Relaxed structures from a DFT study of one Sn atom on free-standing monolayer 1T-HfS2 with one S vacancy in the upper face

They can include metastable forms and reference structures, such as a clean host or a free molecule. Learned potentials proposed many of the starting structures, and made any amorphous part.

A slab (Hf16S31Sn), relaxed in r2SCAN+rVV10:
48
Lattice="14.5334 0 0 -7.2667 12.5863 0 0 0 17" pbc="T T F"
S 5.396 11.508 6.531
S 0.044 2.088 6.641
S 10.76 2.165 6.64
S 7.253 8.239 6.64
S -5.438 11.584 6.641
S 3.755 2.17 6.71
S 3.641 8.335 6.717
S 1.77 11.575 6.717
S 7.25 2.13 6.821
S -1.844 5.236 6.756
S 1.858 5.236 6.782
S 5.468 5.216 6.821
S 9.068 5.237 6.839
S -3.656 8.375 6.756
S -0.008 8.389 6.752
S -1.805 11.581 6.782
Hf 12.612 1.103 7.786
Hf 7.26 10.374 7.785
Hf 1.994 1.154 7.955
Hf 3.585 10.464 8.027
Hf 9.042 1.069 8.208
Hf -0.002 4.212 8.15
Hf 10.89 4.213 8.247
Hf -1.816 7.344 8.192
Hf 1.804 7.341 8.196
Hf 5.444 7.299 8.207
Hf 9.092 7.327 8.247
Hf -3.622 10.482 8.15
Hf -0.008 10.482 8.197
Hf 5.506 1.043 8.292
Hf 3.655 4.25 8.292
Hf 7.272 4.2 8.344
S 12.763 2.97 9.505
S 5.518 9.585 9.534
S 8.951 9.571 9.504
S 3.792 12.575 9.534
S 3.516 0.017 9.585
S 1.771 3.04 9.585
S -0.007 6.26 9.633
S -1.851 9.454 9.634
S 1.864 9.469 9.584
S 5.438 3.142 9.726
S 9.122 3.115 9.712
S -3.634 6.295 9.686
S 3.622 6.329 9.699
S 7.256 6.346 9.711
S 0.023 12.562 9.7
Sn 6.251 12 10.469

A slab (Hf16S31Sn), relaxed in r2SCAN+rVV10:
48
Lattice="14.5334 0 0 -7.2667 12.5863 0 0 0 17" pbc="T T F"
S -5.375 11.587 6.545
S 7.267 8.168 6.568
S 5.371 11.59 6.556
S -0.004 2.088 6.716
S 3.74 2.163 6.731
S 10.79 2.164 6.736
S -1.848 5.232 6.805
S 1.844 5.235 6.81
S 5.466 5.195 6.839
S 9.071 5.196 6.848
S -3.644 8.358 6.775
S -0.001 8.393 6.787
S 3.642 8.365 6.782
S -1.769 11.598 6.772
S 1.772 11.6 6.769
S 7.266 2.112 6.894
Hf 7.262 10.372 7.579
Hf 1.947 1.126 7.954
Hf 12.579 1.124 7.957
Hf -3.587 10.498 8.088
Hf 3.576 10.503 8.098
Hf -0.005 4.203 8.206
Hf -1.816 7.341 8.227
Hf 1.809 7.34 8.227
Hf 5.455 7.291 8.202
Hf 9.074 7.296 8.207
Hf -0.005 10.474 8.24
Hf 5.484 1.049 8.319
Hf 9.045 1.049 8.322
Hf 3.644 4.231 8.312
Hf 10.887 4.229 8.318
Hf 7.268 4.182 8.379
S 5.609 9.612 9.46
S 8.925 9.61 9.452
S 1.774 3.015 9.612
S 12.752 3.018 9.612
S -1.882 9.473 9.645
S 1.868 9.471 9.64
S -3.784 12.569 9.574
S 3.774 12.571 9.581
S -3.657 6.339 9.713
S -0.005 6.276 9.66
S 3.645 6.337 9.71
S 7.26 6.361 9.699
S 5.421 3.134 9.77
S 9.1 3.135 9.784
S -0.009 12.565 9.757
Sn 7.273 11.496 10.455

A slab (Hf16S31Sn), relaxed in r2SCAN+rVV10:
48
Lattice="14.5334 0 0 -7.2667 12.5863 0 0 0 17" pbc="T T F"
S -5.42 11.52 6.531
S -0.068 2.1 6.64
S 3.75 2.176 6.64
S 7.257 8.251 6.639
S 5.414 11.595 6.64
S 10.754 2.181 6.71
S -3.665 8.347 6.717
S -1.795 11.587 6.718
S 7.26 2.142 6.821
S -1.882 5.248 6.781
S 1.82 5.248 6.754
S 5.443 5.248 6.838
S 9.042 5.228 6.82
S -0.016 8.401 6.751
S 3.632 8.386 6.755
S 1.781 11.593 6.782
Hf 1.896 1.115 7.784
Hf 7.249 10.386 7.784
Hf 12.516 1.165 7.955
Hf -3.61 10.474 8.027
Hf -0.022 4.224 8.149
Hf 3.597 10.494 8.149
Hf 5.468 1.081 8.208
Hf 3.62 4.225 8.246
Hf 5.418 7.338 8.246
Hf 9.065 7.31 8.207
Hf -1.829 7.353 8.195
Hf 1.792 7.356 8.191
Hf -0.016 10.494 8.196
Hf 9.004 1.055 8.292
Hf 7.238 4.212 8.344
Hf 10.855 4.261 8.291
S 3.45 0.001 9.533
S 1.747 2.982 9.503
S 5.557 9.582 9.503
S 8.991 9.597 9.534
S 10.993 0.028 9.585
S 12.739 3.052 9.585
S -0.017 6.271 9.633
S -1.889 9.481 9.584
S 1.827 9.465 9.633
S 5.387 3.127 9.712
S 9.071 3.154 9.726
S -3.646 6.34 9.699
S 3.61 6.307 9.684
S 7.252 6.358 9.711
S -0.047 12.574 9.7
Sn -6.274 12.013 10.469

A slab (Hf16S31Sn), relaxed in r2SCAN+rVV10:
48
Lattice="14.5334 0 0 -7.2667 12.5863 0 0 0 17" pbc="T T F"
Sn 7.265 10.93 6.103
S 3.78 2.188 7.789
S 10.749 2.188 7.789
S 7.264 8.088 7.76
S -1.845 5.235 7.923
S 1.841 5.235 7.923
S -3.653 8.365 7.887
S -0.002 8.381 7.884
S 3.649 8.365 7.887
S -1.811 11.54 7.913
S 1.807 11.54 7.913
S -5.481 11.619 7.869
S 5.477 11.619 7.869
S -0.002 2.026 7.951
S 7.265 2.114 7.97
S 5.477 5.208 7.967
S 9.052 5.208 7.967
Hf 7.264 10.121 9.028
Hf 2.082 1.255 9.126
Hf 12.448 1.255 9.126
Hf -0.002 4.243 9.336
Hf -1.834 7.341 9.326
Hf 1.831 7.342 9.326
Hf -3.613 10.438 9.331
Hf 3.609 10.438 9.332
Hf -0.002 10.475 9.316
Hf 5.518 1.028 9.397
Hf 9.011 1.028 9.397
Hf 3.686 4.275 9.431
Hf 10.843 4.275 9.43
Hf 5.432 7.278 9.416
Hf 9.098 7.278 9.416
Hf 7.265 4.2 9.484
S 3.513 -0.001 10.699
S 11.016 -0.001 10.699
S 1.804 3.088 10.738
S 12.725 3.088 10.738
S 5.533 9.485 10.692
S 8.995 9.485 10.691
S -0.002 6.288 10.775
S -1.842 9.433 10.775
S 1.838 9.433 10.775
S 5.435 3.111 10.856
S 9.094 3.111 10.856
S -3.615 6.298 10.888
S 3.611 6.298 10.889
S 7.265 6.279 10.897
S -0.002 12.547 10.874

A slab (Hf16S31Sn), relaxed in r2SCAN+rVV10:
48
Lattice="14.5334 0 0 -7.2667 12.5863 0 0 0 17" pbc="T T F"
Sn 13.109 0.82 6.102
S 3.792 2.179 7.792
S 10.643 2.247 7.761
S 7.276 8.213 7.793
S 0.063 2.03 7.868
S -1.843 5.24 7.889
S 1.831 5.246 7.916
S -3.65 8.371 7.927
S -0.003 8.392 7.887
S 3.639 8.378 7.916
S 5.541 11.518 7.872
S -1.808 11.562 7.926
S 1.808 11.562 7.889
S 7.255 2.138 7.969
S 5.469 5.233 7.973
S 9.042 5.234 7.969
S -5.507 11.569 7.955
Hf 12.404 1.231 9.027
Hf 2.134 1.175 9.128
Hf 7.316 10.151 9.129
Hf -0.027 4.237 9.332
Hf -1.82 7.326 9.33
Hf 1.81 7.345 9.32
Hf -3.587 10.463 9.343
Hf 0.013 10.498 9.328
Hf 3.584 10.49 9.334
Hf 5.551 1.052 9.433
Hf 9.024 1.064 9.416
Hf 10.858 4.239 9.417
Hf 3.656 4.263 9.402
Hf 5.402 7.288 9.401
Hf 9.13 7.252 9.434
Hf 7.275 4.19 9.485
S 3.582 0.017 10.742
S 10.988 0.049 10.691
S 1.761 3.042 10.701
S 12.718 3.047 10.692
S 5.513 9.539 10.703
S 9.042 9.475 10.743
S -0.012 6.272 10.778
S -1.814 9.439 10.78
S 1.827 9.46 10.778
S 9.077 3.15 10.898
S 5.418 3.15 10.86
S -3.613 6.305 10.892
S 3.604 6.31 10.878
S 7.248 6.319 10.86
S 0 12.563 10.889

A slab (Hf16S31Sn), relaxed in r2SCAN+rVV10:
48
Lattice="14.5334 0 0 -7.2667 12.5863 0 0 0 17" pbc="T T F"
Sn 0.001 0 6.217
S 3.751 2.168 7.716
S 10.776 2.169 7.715
S 7.264 8.254 7.716
S 7.264 2.12 7.843
S -1.821 5.236 7.815
S 1.817 5.235 7.815
S 5.466 5.234 7.843
S 9.062 5.235 7.843
S -3.645 8.395 7.816
S -0.002 8.392 7.792
S 3.64 8.395 7.815
S -1.826 11.545 7.816
S 1.822 11.546 7.816
S -0.001 1.978 7.894
S -5.554 11.598 7.895
S 5.552 11.599 7.893
Hf 2.138 1.237 9.145
Hf 12.391 1.237 9.142
Hf 7.264 10.117 9.144
Hf -1.823 7.341 9.221
Hf 1.818 7.341 9.22
Hf -0.002 10.494 9.221
Hf 5.54 1.05 9.315
Hf 8.989 1.05 9.315
Hf 7.265 4.196 9.349
Hf -0.002 4.333 9.304
Hf 3.677 4.277 9.315
Hf 10.852 4.276 9.315
Hf 5.402 7.264 9.315
Hf 9.127 7.263 9.315
Hf -3.517 10.421 9.304
Hf 3.513 10.422 9.303
S 10.95 -0.001 10.675
S -1.791 3.104 10.675
S 1.787 3.105 10.676
S -0.002 6.321 10.727
S -1.795 9.427 10.728
S 1.792 9.427 10.727
S -5.476 9.487 10.676
S 5.472 9.486 10.675
S -3.687 12.585 10.676
S 5.439 3.143 10.756
S 9.089 3.143 10.757
S -3.606 6.312 10.783
S 3.601 6.312 10.782
S 7.264 6.304 10.756
S -0.002 12.553 10.783

A slab (Hf16S31Sn), relaxed in r2SCAN+rVV10:
48
Lattice="14.5334 0 0 -7.2667 12.5863 0 0 0 17" pbc="T T F"
S 3.77 2.168 6.827
S 7.275 8.237 6.828
S -5.411 11.515 6.803
S -3.615 8.34 6.899
S 0.02 8.379 6.888
S -1.764 11.547 6.899
S 7.298 2.068 7.025
S -1.769 5.235 6.954
S 1.864 5.192 6.954
S 5.528 5.199 7.013
S 9.125 5.232 7.025
S 3.702 8.377 6.954
S 1.848 11.501 6.955
S -0.046 2.086 7.058
S 5.438 11.583 7.058
S 11.026 2.025 7.582
Hf 2.016 1.103 8.088
Hf 7.319 10.289 8.088
Hf 1.852 7.322 8.311
Hf -3.605 10.472 8.26
Hf 5.525 1.003 8.416
Hf 0.056 4.21 8.431
Hf 3.7 4.186 8.427
Hf 5.492 7.289 8.427
Hf 9.161 7.3 8.416
Hf -1.76 7.353 8.35
Hf 0.019 10.436 8.351
Hf 3.649 10.434 8.432
Hf 9.008 0.881 8.495
Hf 7.357 4.143 8.478
Hf 11.009 4.344 8.494
Sn 13.622 0.526 8.914
S -5.474 9.518 9.71
S -3.713 12.568 9.71
S 1.877 3.006 9.779
S 3.65 6.283 9.825
S 0.071 6.367 9.797
S 1.788 9.342 9.797
S -1.835 9.45 9.765
S 5.602 9.458 9.779
S 5.469 3.105 9.868
S 7.312 6.298 9.868
S -3.605 6.452 9.92
S -0.124 12.482 9.92
S 9.139 3.115 9.992
Hf 11.311 1.86 10.101
S -1.654 3.688 10.196
S 3.245 12.175 10.197
